Relaxed structures: P-62m Pd2Si(10-10) on P21212 Pd7Se4(110)

6 cells of Pd2Si(10-10) on 2 of Pd7Se4(110), with [0001] along [001]; the film is strained by +1.5% and −3.8% in the plane and +1.7% along its normal. The learned potential PET-MAD placed the film on the substrate, for up to three pairs of terminations. DFT then relaxed up to 6 Å on each side of the interface, with the rest of the substrate held and the rest of the film rigid, and the same atoms of each slab alone.

The interface (Pd164Se32Si54), relaxed in r2SCAN+rVV10:
250
Lattice="10.6299 0 0 0 12.4453 0 0 0 40.32" pbc="T T F"
Pd 2.587 9.31 6.569
Pd 7.901 9.31 6.569
Se 0.71 2.692 6.842
Se 6.025 2.692 6.842
Se 2.456 5.783 6.814
Se 7.771 5.783 6.814
Se 2.497 11.803 6.93
Se 7.812 11.803 6.93
Pd 4.322 1.007 7.008
Pd 9.637 1.007 7.008
Pd 4.289 4.268 7.326
Pd 9.604 4.268 7.326
Pd 4.252 7.266 7.325
Pd 9.567 7.266 7.325
Pd 4.485 10.695 7.887
Pd 9.8 10.695 7.887
Se 0.733 8.797 7.951
Se 6.048 8.797 7.951
Pd 2.527 2.41 8.457
Pd 7.842 2.41 8.457
Pd 0.977 0.165 8.667
Pd 6.292 0.165 8.667
Pd 0.838 5.843 8.665
Pd 6.153 5.843 8.665
Pd 2.568 7.871 9.347
Pd 7.883 7.871 9.347
Se 4.388 1.319 9.781
Se 9.703 1.319 9.781
Pd 4.383 3.916 10.138
Pd 9.698 3.916 10.138
Se 1.686 3.994 10.139
Se 7.001 3.994 10.139
Pd 0.895 10.131 10.127
Se 3.541 10.144 10.127
Pd 6.21 10.131 10.127
Se 8.856 10.144 10.127
Se 4.357 6.463 10.32
Se 9.672 6.463 10.32
Pd 2.657 12.401 10.88
Pd 7.972 12.401 10.88
Pd 0.792 1.997 11.405
Pd 6.107 1.997 11.405
Pd 0.861 7.551 11.477
Pd 6.176 7.551 11.477
Pd 2.735 5.526 11.936
Pd 8.022 5.528 11.856
Se 0.984 11.37 12.346
Se 6.181 11.425 12.29
Pd 4.52 9.595 12.396
Pd 9.785 9.669 12.431
Pd 9.788 0.398 12.932
Pd 9.873 3.633 12.948
Pd 4.361 0.366 12.983
Se 2.635 2.021 13.005
Se 7.997 2.016 12.956
Se 2.659 8.148 12.999
Se 7.929 8.174 13.006
Pd 4.438 3.597 13.06
Se 6.286 5.056 13.482
Pd 9.87 6.689 13.553
Pd 4.564 6.773 13.606
Se 1.072 5.04 13.68
Pd 7.833 10.963 13.97
Pd 2.66 10.772 14.05
Pd 0.913 8.678 14.544
Pd 6.105 1.893 14.571
Pd 6.161 8.873 14.565
Pd 0.89 2.141 14.656
Pd 7.943 3.854 14.813
Se 9.702 10.072 15.199
Pd 2.771 4.084 15.275
Pd 9.768 0.036 15.687
Pd 6.412 6.313 15.74
Se 4.292 9.958 15.695
Se 8.849 6.02 15.816
Se 1.73 12.431 15.78
Pd 4.342 0.017 15.938
Pd 0.876 6.224 15.982
Se 7.066 12.424 15.953
Se 9.538 2.457 16.129
Se 3.902 6.22 16.061
Se 4.433 2.509 16.279
Pd 2.6 8.39 16.735
Pd 9.608 8.165 16.777
Pd 7.442 9.943 16.887
Pd 0.614 10.411 17.238
Pd 0.848 3.69 17.256
Pd 7.564 4.187 17.43
Pd 2.604 12.104 18.146
Pd 2.518 5.794 18.203
Pd 9.704 5.766 18.216
Pd 5.518 5.866 18.204
Pd 5.939 11.981 18.211
Pd 9.142 11.979 18.236
Si 9.521 3.374 18.633
Si 9.29 9.641 18.595
Si 5.771 3.562 18.694
Si 6.023 9.622 18.689
Si 2.412 9.764 18.657
Pd 4.236 1.758 18.8
Si 2.539 3.467 18.767
Pd 7.61 1.765 18.93
Pd 7.624 7.712 18.896
Pd 0.728 7.917 18.917
Pd 4.205 8.098 18.949
Pd 0.531 1.41 19.084
Pd 0.686 4.633 20.147
Pd 4.204 10.903 20.118
Pd 0.593 11.078 20.131
Pd 7.698 4.897 20.162
Pd 7.625 10.948 20.245
Pd 4.088 4.751 20.275
Si 2.466 0.259 20.415
Si 9.368 0.322 20.446
Si 5.887 6.531 20.443
Si 2.265 6.571 20.445
Si 9.575 6.553 20.422
Si 5.911 0.334 20.453
Pd 9.456 8.868 20.84
Pd 2.415 2.545 20.927
Pd 9.427 2.642 20.899
Pd 5.903 2.657 20.925
Pd 2.369 8.894 20.918
Pd 5.952 8.809 20.953
Pd 0.597 0.981 22.444
Pd 7.681 1.002 22.399
Si 0.607 3.415 22.378
Si 4.14 3.465 22.432
Si 7.697 3.481 22.385
Pd 2.33 5.097 22.394
Pd 5.932 5.102 22.386
Pd 9.502 5.095 22.358
Pd 4.134 7.206 22.408
Pd 7.727 7.207 22.445
Pd 0.586 7.256 22.352
Si 0.595 9.708 22.362
Si 4.151 9.656 22.396
Si 7.702 9.661 22.408
Pd 2.394 11.319 22.363
Pd 5.903 11.311 22.393
Pd 9.456 11.318 22.377
Pd 4.161 0.989 22.462
Pd 2.377 2.646 23.88
Pd 5.921 2.646 23.88
Pd 9.464 2.646 23.88
Pd 2.377 8.869 23.88
Pd 5.921 8.869 23.88
Pd 9.464 8.869 23.88
Si 2.376 0.326 24.288
Si 5.919 0.326 24.288
Si 9.462 0.326 24.288
Si 2.376 6.549 24.288
Si 5.919 6.549 24.288
Si 9.462 6.549 24.288
Pd 0.606 4.737 24.61
Pd 4.149 4.737 24.61
Pd 7.692 4.737 24.61
Pd 0.606 10.959 24.61
Pd 4.149 10.959 24.61
Pd 7.692 10.959 24.61
Pd 0.606 1.628 25.838
Pd 4.15 1.628 25.838
Pd 7.693 1.628 25.838
Pd 0.606 7.851 25.838
Pd 4.15 7.851 25.838
Pd 7.693 7.851 25.838
Si 2.377 3.438 26.161
Si 5.92 3.438 26.161
Si 9.463 3.438 26.161
Si 2.377 9.661 26.161
Si 5.92 9.661 26.161
Si 9.463 9.661 26.161
Pd 2.379 5.761 26.567
Pd 5.922 5.761 26.567
Pd 9.466 5.761 26.567
Pd 2.379 11.983 26.567
Pd 5.922 11.983 26.567
Pd 9.466 11.983 26.567
Si 0.607 0.344 28.071
Si 4.15 0.344 28.071
Si 7.693 0.344 28.071
Pd 2.377 1.984 28.072
Pd 5.92 1.984 28.072
Pd 9.464 1.984 28.072
Pd 0.606 4.112 28.07
Pd 4.149 4.112 28.07
Pd 7.692 4.112 28.07
Si 0.607 6.567 28.071
Si 4.15 6.567 28.071
Si 7.693 6.567 28.071
Pd 2.377 8.206 28.072
Pd 5.92 8.206 28.072
Pd 9.464 8.206 28.072
Pd 0.606 10.335 28.07
Pd 4.149 10.335 28.07
Pd 7.692 10.335 28.07
Pd 2.377 5.761 29.589
Pd 5.921 5.761 29.589
Pd 9.464 5.761 29.589
Pd 2.377 11.983 29.589
Pd 5.921 11.983 29.589
Pd 9.464 11.983 29.589
Si 2.378 3.43 29.96
Si 5.921 3.43 29.96
Si 9.465 3.43 29.96
Si 2.378 9.652 29.96
Si 5.921 9.652 29.96
Si 9.465 9.652 29.96
Pd 0.606 1.656 30.253
Pd 4.149 1.656 30.253
Pd 7.692 1.656 30.253
Pd 0.606 7.879 30.253
Pd 4.149 7.879 30.253
Pd 7.692 7.879 30.253
Pd 0.605 4.639 31.49
Pd 4.149 4.639 31.49
Pd 7.692 4.639 31.49
Pd 0.605 10.861 31.49
Pd 4.149 10.861 31.49
Pd 7.692 10.861 31.49
Si 2.378 0.211 31.889
Si 5.921 0.211 31.889
Si 9.465 0.211 31.889
Si 2.378 6.433 31.889
Si 5.921 6.433 31.889
Si 9.465 6.433 31.889
Pd 2.378 2.576 32.226
Pd 5.921 2.576 32.226
Pd 9.464 2.576 32.226
Pd 2.378 8.799 32.226
Pd 5.921 8.799 32.226
Pd 9.464 8.799 32.226
Pd 0.605 0.842 33.403
Pd 4.148 0.842 33.403
Pd 7.692 0.842 33.403
Pd 0.605 7.064 33.403
Pd 4.148 7.064 33.403
Pd 7.692 7.064 33.403
Si 0.607 3.303 33.688
Si 4.15 3.303 33.688
Si 7.693 3.303 33.688
Si 0.607 9.526 33.688
Si 4.15 9.526 33.688
Si 7.693 9.526 33.688
Pd 2.376 4.887 33.787
Pd 5.92 4.887 33.787
Pd 9.463 4.887 33.787
Pd 2.376 11.109 33.787
Pd 5.92 11.109 33.787
Pd 9.463 11.109 33.787
